Relaxed structures from a DFT study of the aqueous equilibrium [Au(H2O)2]⁺ + C3H2O4²⁻ ⇌ [Au(C3H3O4)(OH)]⁻ + H2O; ligand, in any protonation state: malonate

They can include metastable forms and fragments. Learned potentials proposed many of the starting structures.

A dissolved species (1 Au, 3 C, 4 H and 5 O atoms, charge -1, singlet), relaxed in B3LYP-D4 in a continuum of water:
13
pbc="F F F"
Au 1.85 1.813 1.424
O 1.088 0.047 0.686
C 0.005 -0.006 0.011
O -0.704 0.981 -0.284
C -0.394 -1.407 -0.429
C -1.645 -1.555 -1.279
O -2.335 -0.462 -1.549
O -2.003 -2.647 -1.695
H 0.445 -1.861 -0.98
H -0.528 -2.03 0.47
O 2.613 3.516 2.161
H 3.459 3.292 2.578
H -1.851 0.32 -1.112

A dissolved species (1 Au, 3 C, 4 H and 5 O atoms, charge -1, singlet), relaxed in B3LYP-D4 in a continuum of water:
13
pbc="F F F"
Au 0.477 2.058 -0.769
O 0.665 0.17 -0.065
C -0.251 -0.345 0.707
O -1.261 0.257 1.09
C 0.009 -1.785 1.094
C -0.564 -2.8 0.077
O -0.407 -4.016 0.368
O -1.138 -2.361 -0.954
H 1.09 -1.971 1.18
H -0.452 -1.989 2.072
O 0.331 3.988 -1.557
H 0.91 4.121 -2.33
H 0.589 4.673 -0.914

A dissolved species (1 Au, 3 C, 4 H and 5 O atoms, charge -1, singlet), relaxed in B3LYP-D4 in a continuum of water:
13
pbc="F F F"
Au 2.15 -0.279 1.555
O 0.647 1.99 -0.178
C 0.108 0.889 -0.282
O 0.514 -0.198 0.306
C -1.103 0.715 -1.192
C -2.038 -0.464 -0.979
O -3.155 -0.486 -1.472
O -1.592 -1.489 -0.269
H -0.709 0.609 -2.22
H -1.699 1.638 -1.19
O 3.741 -0.377 2.772
H -0.68 -1.251 0.081
H 3.816 -1.297 3.067

A dissolved species (1 Au, 3 C, 4 H and 5 O atoms, charge -1, singlet), relaxed in B3LYP-D4 in a continuum of water:
13
pbc="F F F"
Au 0.899 -1.862 -0.87
O -0.477 3.527 1.901
C -0.39 2.299 1.627
O 0.061 1.407 2.392
C -0.894 1.885 0.223
C -0.738 0.405 -0.049
O -1.647 -0.399 0.191
O 0.428 0.076 -0.529
H -1.956 2.161 0.152
H -0.337 2.474 -0.521
O 1.473 -3.842 -1.211
H 2.442 -3.941 -1.251
H 1.136 -4.19 -2.056

A dissolved species with 12 outer waters (1 Au, 3 C, 28 H and 17 O atoms, charge -1, singlet), relaxed in B3LYP-D4 in a continuum of water:
49
pbc="F F F"
Au 2.108 -0.735 0.238
O 0.892 -2.195 -0.575
C 0.082 -1.949 -1.533
O -0.087 -0.825 -2.057
C -0.707 -3.154 -2.014
C -1.717 -2.934 -3.121
O -1.841 -1.73 -3.624
O -2.404 -3.864 -3.541
H -0.001 -3.93 -2.351
H -1.237 -3.596 -1.154
O 3.189 0.712 1.122
H 4.146 0.518 1.047
H -1.189 -1.122 -3.134
O 1.198 6.438 3.155
H 0.733 6.913 2.45
H 1.065 5.48 2.942
O -0.51 1.421 -0.334
H -0.555 1.002 0.562
H -0.352 0.685 -0.958
O -0.845 -2.363 1.796
H -0.491 -2.907 2.515
H -0.215 -2.482 1.061
O -0.65 0.388 2.219
H 0.225 0.559 2.648
H -0.733 -0.59 2.142
O 0.872 3.766 2.64
H 1.209 3.523 1.74
H -0.089 3.531 2.621
O 1.822 2.888 0.212
H 1.012 2.41 -0.08
H 2.422 2.157 0.509
O -2.104 -6.437 -2.458
H -2.223 -5.542 -2.843
H -2.79 -6.977 -2.877
O -1.786 2.936 2.572
H -1.553 1.985 2.512
H -2.078 3.165 1.661
O 1.754 1.152 3.365
H 2.369 0.98 2.603
H 1.515 2.099 3.269
O -2.428 3.344 -0.136
H -2.065 4.17 -0.49
H -1.754 2.654 -0.355
O -4.295 -3.375 -5.561
H -3.633 -3.554 -4.858
H -4.691 -4.239 -5.749
O 5.982 0.194 0.915
H 6.233 0.1 -0.018
H 6.195 -0.667 1.307
